Relaxed structures from a DFT study of Ga on Si's site at the Lomer edge dislocation in Si (Fd-3m)

They can include metastable forms and reference structures, such as a clean host or a free molecule. Learned potentials proposed many of the starting structures, and made any amorphous part.

The defect in the dipole's cell (GaSi559, net moment 0.4 μB), relaxed in r2SCAN:
560
Lattice="19.118 -19.3038 -1.9265 19.1181 19.3038 1.9234 0 0 15.3992" pbc="T T T"
Si 19.197 -17.25 -0.002
Si 21.213 -15.867 -0.002
Si 17.39 -15.838 0
Si 15.894 -11.679 -0.002
Si 19.628 -11.738 -0.002
Si 23.465 -11.737 0.001
Si 12.126 -11.555 -0.002
Si 25.442 -10.375 0.001
Si 10.195 -10.29 0
Si 14.051 -10.291 -0.001
Si 17.782 -10.318 -0.002
Si 21.55 -10.345 -0.003
Si 8.271 -6.472 0
Si 12.113 -6.471 -0.001
Si 15.824 -6.307 -0.002
Si 19.531 -6.191 -0.003
Si 23.401 -6.163 -0.005
Si 27.358 -6.03 -0.013
Si 31.269 -6.03 -0.015
Si 10.193 -5.237 0
Si 6.489 -5.022 0
Si 13.898 -5.02 -0.001
Si 17.579 -4.812 -0.002
Si 21.398 -4.804 -0.003
Si 25.295 -4.737 -0.007
Si 33.333 -4.737 -0.007
Si 29.314 -4.547 -0.005
Si 9.001 -1.243 0
Si 11.383 -1.243 0
Si 5.41 -0.764 0
Si 14.973 -0.763 -0.002
Si 1.54 -0.708 0
Si 18.846 -0.708 -0.002
Si 22.724 -0.668 -0.004
Si 35.903 -0.667 -0.005
Si 26.653 -0.538 -0.001
Si 31.976 -0.537 -0.001
Si 18.845 -18.593 1.923
Si 17.582 -14.482 1.923
Si 21.392 -14.498 1.924
Si 19.531 -13.105 1.923
Si 23.391 -13.138 1.925
Si 15.825 -12.992 1.924
Si 10.192 -9.011 1.924
Si 14.049 -9.008 1.924
Si 17.783 -8.981 1.923
Si 21.553 -8.953 1.922
Si 25.451 -8.932 1.921
Si 29.312 -8.922 1.919
Si 8.262 -7.746 1.925
Si 12.127 -7.745 1.925
Si 15.895 -7.62 1.924
Si 19.629 -7.559 1.922
Si 23.471 -7.566 1.921
Si 27.376 -7.476 1.916
Si 10.192 -3.992 1.925
Si 6.582 -3.721 1.925
Si 13.802 -3.72 1.924
Si 17.385 -3.456 1.922
Si 21.216 -3.433 1.922
Si 25.167 -3.342 1.92
Si 33.461 -3.342 1.92
Si 29.315 -3.117 1.927
Si 8.504 -2.477 1.924
Si 11.88 -2.476 1.925
Si 4.985 -2.098 1.925
Si 15.4 -2.095 1.923
Si 19.2 -2.05 1.923
Si 23.062 -2.019 1.922
Si 35.566 -2.019 1.921
Si 27.062 -1.891 1.921
Si 31.568 -1.89 1.921
Si 7.938 1.897 1.924
Si 12.446 1.897 1.924
Si 3.937 2.022 1.925
Si 16.448 2.022 1.924
Si 20.309 2.052 1.923
Si 24.103 2.101 1.926
Si 34.525 2.104 1.924
Si 27.628 2.479 1.921
Si 31.001 2.48 1.922
Si 10.192 3.113 1.924
Si 6.042 3.344 1.924
Si 14.343 3.344 1.925
Si 18.294 3.435 1.924
Si 22.121 3.462 1.926
Si 25.707 3.722 1.924
Si 32.923 3.723 1.922
Si 29.315 3.997 1.923
Si 8.258 7.486 1.925
Si 12.129 7.486 1.924
Si 16.04 7.565 1.928
Si 19.878 7.563 1.924
Si 23.612 7.622 1.923
Si 27.379 7.748 1.922
Si 10.193 8.934 1.918
Si 14.064 8.928 1.927
Si 17.956 8.957 1.924
Si 21.724 8.984 1.924
Si 25.457 9.011 1.923
Si 23.679 12.995 1.923
Si 16.107 13.139 1.922
Si 19.974 13.11 1.924
Si 18.109 14.499 1.923
Si 21.926 14.489 1.924
Si 19.196 -17.251 3.849
Si 21.211 -15.869 3.848
Si 17.39 -15.839 3.846
Si 15.894 -11.679 3.848
Si 19.629 -11.738 3.848
Si 23.469 -11.733 3.848
Si 12.126 -11.555 3.849
Si 25.448 -10.366 3.848
Si 10.195 -10.29 3.85
Si 14.052 -10.291 3.849
Si 17.783 -10.317 3.848
Si 21.551 -10.344 3.848
Si 8.271 -6.472 3.85
Si 12.113 -6.471 3.849
Si 15.824 -6.307 3.848
Si 19.531 -6.191 3.847
Si 23.4 -6.165 3.847
Si 27.354 -6.034 3.847
Si 31.273 -6.035 3.847
Si 10.193 -5.237 3.85
Si 6.489 -5.022 3.85
Si 13.898 -5.021 3.849
Si 17.58 -4.812 3.848
Si 21.398 -4.804 3.848
Si 25.292 -4.737 3.847
Si 33.334 -4.737 3.847
Si 29.314 -4.566 3.848
Si 9.001 -1.243 3.849
Si 11.383 -1.243 3.85
Si 5.409 -0.765 3.85
Si 14.973 -0.763 3.848
Si 1.538 -0.709 3.85
Si 18.847 -0.708 3.848
Si 22.724 -0.668 3.847
Si 35.902 -0.667 3.847
Si 26.666 -0.546 3.848
Si 31.963 -0.545 3.847
Si 7.543 0.546 3.849
Si 12.84 0.547 3.849
Si 3.601 0.668 3.85
Si 16.785 0.669 3.849
Si 20.663 0.709 3.848
Si 24.535 0.767 3.849
Si 34.096 0.769 3.847
Si 28.124 1.246 3.847
Si 30.506 1.246 3.847
Si 10.193 4.574 3.85
Si 6.169 4.742 3.849
Si 14.216 4.742 3.849
Si 21.925 4.818 3.849
Si 25.61 5.023 3.848
Si 33.016 5.024 3.847
Si 29.313 5.242 3.847
Si 8.23 6.038 3.849
Si 12.154 6.038 3.849
Si 19.976 6.197 3.849
Si 23.684 6.31 3.849
Si 27.393 6.476 3.848
Si 31.235 6.476 3.847
Si 17.953 10.348 3.849
Si 21.722 10.321 3.849
Si 25.454 10.295 3.848
Si 14.055 10.372 3.847
Si 16.035 11.736 3.848
Si 19.877 11.742 3.849
Si 23.612 11.682 3.848
Si 12.13 11.829 3.841
Si 22.116 15.845 3.849
Si 18.289 15.869 3.848
Si 20.306 17.252 3.848
Si 18.113 4.804 3.85
Si 16.113 6.164 3.852
Si 18.845 -18.594 5.774
Si 17.579 -14.486 5.773
Si 21.392 -14.498 5.772
Si 19.529 -13.107 5.773
Si 23.391 -13.138 5.771
Si 15.825 -12.992 5.773
Si 10.192 -9.011 5.774
Si 14.049 -9.008 5.774
Si 17.783 -8.981 5.773
Si 21.553 -8.953 5.773
Si 25.451 -8.933 5.774
Si 29.312 -8.923 5.774
Si 8.262 -7.746 5.775
Si 12.127 -7.745 5.774
Si 15.895 -7.62 5.774
Si 19.629 -7.559 5.773
Si 23.471 -7.566 5.774
Si 27.376 -7.476 5.777
Si 10.192 -3.992 5.774
Si 6.582 -3.721 5.775
Si 13.801 -3.72 5.774
Si 17.385 -3.456 5.772
Si 21.216 -3.433 5.773
Si 25.167 -3.342 5.774
Si 33.461 -3.342 5.774
Si 29.315 -3.117 5.77
Si 8.504 -2.477 5.774
Si 11.88 -2.476 5.775
Si 4.985 -2.098 5.775
Si 15.4 -2.095 5.774
Si 19.2 -2.051 5.774
Si 23.061 -2.019 5.773
Si 35.566 -2.019 5.772
Si 27.061 -1.892 5.774
Si 31.568 -1.891 5.774
Si 7.938 1.896 5.774
Si 12.446 1.896 5.774
Si 3.937 2.022 5.774
Si 16.448 2.022 5.774
Si 20.31 2.051 5.773
Si 24.103 2.101 5.771
Si 34.525 2.104 5.769
Si 27.629 2.478 5.773
Si 31 2.479 5.773
Si 10.191 3.112 5.774
Si 6.042 3.343 5.774
Si 14.342 3.344 5.774
Si 18.296 3.433 5.774
Si 22.121 3.462 5.773
Si 25.707 3.722 5.773
Si 32.923 3.723 5.771
Si 29.315 3.997 5.771
Si 8.257 7.486 5.774
Si 12.129 7.487 5.774
Si 16.036 7.571 5.774
Si 19.877 7.563 5.774
Si 23.612 7.622 5.773
Si 27.379 7.748 5.773
Si 10.193 8.933 5.774
Si 14.056 8.938 5.774
Si 17.954 8.958 5.774
Si 21.724 8.984 5.774
Si 25.457 9.011 5.773
Si 23.679 12.995 5.773
Si 16.108 13.138 5.774
Si 19.974 13.11 5.774
Si 18.109 14.498 5.774
Si 21.926 14.488 5.774
Si 19.196 -17.25 7.699
Si 21.212 -15.867 7.698
Si 17.387 -15.842 7.698
Si 15.893 -11.68 7.698
Si 19.627 -11.739 7.697
Si 23.466 -11.737 7.694
Si 12.126 -11.556 7.698
Si 25.442 -10.374 7.696
Si 10.195 -10.291 7.699
Si 14.051 -10.292 7.699
Si 17.782 -10.318 7.698
Si 21.55 -10.346 7.697
Si 8.271 -6.471 7.699
Si 12.113 -6.471 7.699
Si 15.824 -6.307 7.698
Si 19.531 -6.191 7.698
Si 23.401 -6.164 7.699
Si 27.358 -6.03 7.705
Si 31.269 -6.031 7.706
Si 10.193 -5.237 7.7
Si 6.489 -5.022 7.7
Si 13.898 -5.02 7.699
Si 17.58 -4.812 7.698
Si 21.398 -4.804 7.699
Si 25.294 -4.736 7.701
Si 33.333 -4.737 7.702
Si 29.314 -4.547 7.702
Si 9.001 -1.243 7.699
Si 11.383 -1.243 7.699
Si 5.41 -0.765 7.7
Si 14.973 -0.763 7.698
Si 1.539 -0.709 7.7
Si 18.846 -0.708 7.698
Si 22.724 -0.668 7.699
Si 35.902 -0.668 7.699
Si 26.652 -0.538 7.696
Si 31.978 -0.537 7.696
Si 7.543 0.546 7.699
Si 12.84 0.547 7.699
Si 3.602 0.668 7.699
Si 16.784 0.669 7.699
Si 20.663 0.708 7.699
Si 24.53 0.771 7.693
Si 34.1 0.773 7.692
Si 28.124 1.242 7.696
Si 30.507 1.242 7.696
Si 10.192 4.574 7.698
Si 6.169 4.742 7.698
Si 14.217 4.742 7.699
Si 18.113 4.804 7.697
Si 21.928 4.814 7.699
Si 25.61 5.021 7.698
Si 33.017 5.023 7.696
Si 29.313 5.239 7.697
Si 8.23 6.038 7.699
Si 12.154 6.038 7.699
Si 16.113 6.165 7.697
Si 19.978 6.194 7.699
Si 23.684 6.309 7.698
Si 27.394 6.474 7.697
Si 31.235 6.474 7.697
Si 17.953 10.348 7.7
Si 21.722 10.32 7.699
Si 25.455 10.295 7.698
Si 14.055 10.371 7.701
Si 16.035 11.736 7.701
Si 19.877 11.742 7.699
Si 23.612 11.682 7.699
Si 12.13 11.828 7.704
Si 22.116 15.845 7.699
Si 18.29 15.869 7.699
Si 20.306 17.251 7.698
Si 18.843 -18.594 9.623
Si 17.579 -14.486 9.623
Si 21.393 -14.497 9.622
Si 19.529 -13.106 9.623
Si 23.393 -13.136 9.622
Si 15.825 -12.993 9.623
Si 10.193 -9.011 9.623
Si 14.049 -9.009 9.623
Si 17.782 -8.982 9.622
Si 21.551 -8.953 9.621
Si 25.449 -8.939 9.615
Si 29.312 -8.916 9.624
Si 8.262 -7.746 9.624
Si 12.126 -7.745 9.624
Si 15.894 -7.62 9.623
Si 19.627 -7.559 9.623
Si 23.47 -7.568 9.624
Si 27.361 -7.484 9.632
Si 10.192 -3.992 9.624
Si 6.582 -3.72 9.625
Si 13.801 -3.72 9.623
Si 17.384 -3.456 9.622
Si 21.216 -3.432 9.623
Si 25.177 -3.341 9.629
Si 33.451 -3.341 9.629
Si 29.315 -3.079 9.607
Si 8.504 -2.476 9.624
Si 11.88 -2.476 9.624
Si 4.985 -2.098 9.625
Si 15.399 -2.094 9.623
Si 19.2 -2.051 9.623
Si 23.068 -2.023 9.623
Si 35.559 -2.023 9.623
Si 27.075 -1.886 9.606
Si 31.555 -1.886 9.606
Si 7.938 1.897 9.624
Si 12.446 1.897 9.624
Si 3.937 2.022 9.624
Si 16.449 2.022 9.623
Si 20.31 2.051 9.623
Si 24.107 2.095 9.624
Si 34.521 2.099 9.623
Si 27.629 2.476 9.621
Si 31.001 2.477 9.622
Si 10.191 3.113 9.624
Si 6.042 3.344 9.623
Si 14.343 3.344 9.624
Si 18.295 3.435 9.624
Si 22.125 3.458 9.624
Si 25.708 3.72 9.622
Si 32.922 3.721 9.621
Si 29.315 3.994 9.621
Si 8.257 7.486 9.623
Si 12.129 7.486 9.623
Si 16.04 7.565 9.62
Si 19.879 7.562 9.623
Si 23.613 7.621 9.623
Si 27.38 7.747 9.622
Si 10.192 8.933 9.629
Si 14.063 8.929 9.622
Si 17.956 8.956 9.624
Si 21.725 8.983 9.623
Si 25.458 9.011 9.623
Si 23.679 12.995 9.623
Si 16.107 13.139 9.626
Si 19.974 13.11 9.624
Si 18.109 14.498 9.625
Si 21.926 14.488 9.624
Si 19.196 -17.25 11.548
Si 21.212 -15.867 11.547
Si 17.387 -15.842 11.547
Si 15.894 -11.68 11.547
Si 19.628 -11.738 11.547
Si 23.469 -11.733 11.547
Si 12.126 -11.556 11.548
Si 25.446 -10.367 11.547
Si 10.195 -10.291 11.549
Si 14.051 -10.292 11.548
Si 17.783 -10.318 11.547
Si 21.551 -10.344 11.547
Si 8.273 -6.472 11.549
Si 12.112 -6.472 11.549
Si 15.82 -6.308 11.548
Si 19.521 -6.191 11.547
Si 23.384 -6.16 11.547
Si 27.334 -6.046 11.547
Si 31.293 -6.046 11.547
Si 10.193 -5.237 11.549
Si 6.492 -5.022 11.55
Si 13.895 -5.02 11.549
Si 17.573 -4.812 11.548
Si 21.386 -4.805 11.547
Si 25.284 -4.756 11.546
Si 33.342 -4.758 11.546
Si 9.001 -1.243 11.549
Si 11.383 -1.243 11.549
Si 5.409 -0.764 11.55
Si 14.973 -0.762 11.548
Si 1.538 -0.708 11.55
Si 18.847 -0.708 11.548
Si 22.728 -0.669 11.547
Si 35.899 -0.668 11.547
Si 26.673 -0.553 11.547
Si 31.958 -0.553 11.547
Si 7.543 0.546 11.549
Si 12.84 0.547 11.549
Si 3.601 0.669 11.55
Si 16.785 0.669 11.549
Si 20.666 0.708 11.548
Si 24.542 0.761 11.548
Si 34.089 0.764 11.546
Si 28.125 1.243 11.547
Si 30.506 1.243 11.547
Si 10.193 4.575 11.548
Si 6.169 4.742 11.548
Si 14.217 4.742 11.549
Si 18.112 4.805 11.549
Si 21.928 4.814 11.548
Si 25.61 5.02 11.547
Si 33.016 5.022 11.546
Si 29.313 5.238 11.546
Si 8.23 6.039 11.549
Si 12.155 6.038 11.549
Si 16.111 6.167 11.549
Si 19.978 6.194 11.549
Si 23.684 6.309 11.548
Si 27.394 6.473 11.547
Si 31.235 6.474 11.547
Si 17.955 10.348 11.548
Si 21.724 10.32 11.548
Si 25.455 10.294 11.547
Si 14.059 10.363 11.541
Si 19.879 11.741 11.549
Si 23.613 11.682 11.548
Si 22.116 15.845 11.548
Si 18.289 15.871 11.55
Si 20.305 17.252 11.548
Ga 29.312 -4.563 11.55
Si 16.037 11.734 11.551
Si 12.147 11.818 11.559
Si 18.846 -18.593 13.473
Si 17.579 -14.485 13.472
Si 21.393 -14.496 13.472
Si 19.53 -13.106 13.472
Si 23.393 -13.135 13.472
Si 15.825 -12.992 13.473
Si 10.192 -9.011 13.473
Si 14.049 -9.008 13.473
Si 17.782 -8.981 13.472
Si 21.552 -8.952 13.472
Si 25.448 -8.941 13.481
Si 29.312 -8.915 13.468
Si 8.262 -7.746 13.474
Si 12.126 -7.745 13.474
Si 15.894 -7.62 13.473
Si 19.627 -7.559 13.472
Si 23.47 -7.568 13.47
Si 27.36 -7.485 13.46
Si 10.192 -3.992 13.474
Si 6.583 -3.72 13.475
Si 13.801 -3.72 13.473
Si 17.384 -3.456 13.472
Si 21.216 -3.432 13.471
Si 25.176 -3.341 13.465
Si 33.452 -3.343 13.464
Si 29.316 -3.079 13.49
Si 8.504 -2.476 13.474
Si 11.88 -2.476 13.474
Si 4.985 -2.097 13.475
Si 15.399 -2.094 13.473
Si 19.2 -2.05 13.473
Si 23.068 -2.023 13.472
Si 35.56 -2.023 13.471
Si 27.075 -1.886 13.487
Si 31.556 -1.885 13.487
Si 7.938 1.897 13.474
Si 12.446 1.897 13.474
Si 3.937 2.022 13.474
Si 16.449 2.022 13.473
Si 20.31 2.051 13.472
Si 24.108 2.095 13.472
Si 34.52 2.099 13.47
Si 27.629 2.477 13.472
Si 31.001 2.478 13.472
Si 10.192 3.113 13.473
Si 6.042 3.344 13.473
Si 14.343 3.344 13.474
Si 18.295 3.435 13.474
Si 22.125 3.458 13.473
Si 25.708 3.721 13.473
Si 32.922 3.722 13.472
Si 29.315 3.995 13.473
Si 8.258 7.487 13.473
Si 12.129 7.487 13.473
Si 16.036 7.57 13.474
Si 19.878 7.563 13.473
Si 23.612 7.622 13.473
Si 27.379 7.747 13.472
Si 10.193 8.933 13.473
Si 14.059 8.936 13.474
Si 17.955 8.957 13.474
Si 21.724 8.984 13.473
Si 25.457 9.011 13.473
Si 23.684 12.995 13.473
Si 16.124 13.143 13.474
Si 19.983 13.11 13.473
Si 18.122 14.497 13.474
Si 21.932 14.488 13.473
Si 7.544 0.547 15.399
Si 12.84 0.547 15.399
Si 3.602 0.669 15.399
Si 16.784 0.669 15.398
Si 20.663 0.709 15.398
Si 24.531 0.771 15.403
Si 34.1 0.774 15.402
Si 28.124 1.244 15.397
Si 30.507 1.244 15.398
Si 10.193 4.575 15.398
Si 6.169 4.742 15.398
Si 14.217 4.742 15.399
Si 18.112 4.805 15.398
Si 21.928 4.814 15.398
Si 25.61 5.022 15.397
Si 33.017 5.024 15.396
Si 29.313 5.24 15.397
Si 8.23 6.039 15.398
Si 12.155 6.039 15.398
Si 16.112 6.166 15.399
Si 19.978 6.194 15.398
Si 23.684 6.31 15.398
Si 27.394 6.474 15.397
Si 31.235 6.475 15.397
Si 17.954 10.349 15.399
Si 21.723 10.32 15.398
Si 25.455 10.294 15.397
Si 14.059 10.361 15.408
Si 16.037 11.735 15.396
Si 19.879 11.742 15.398
Si 23.612 11.682 15.398
Si 12.148 11.817 15.386
Si 22.117 15.845 15.398
Si 18.289 15.871 15.398
Si 20.306 17.252 15.398
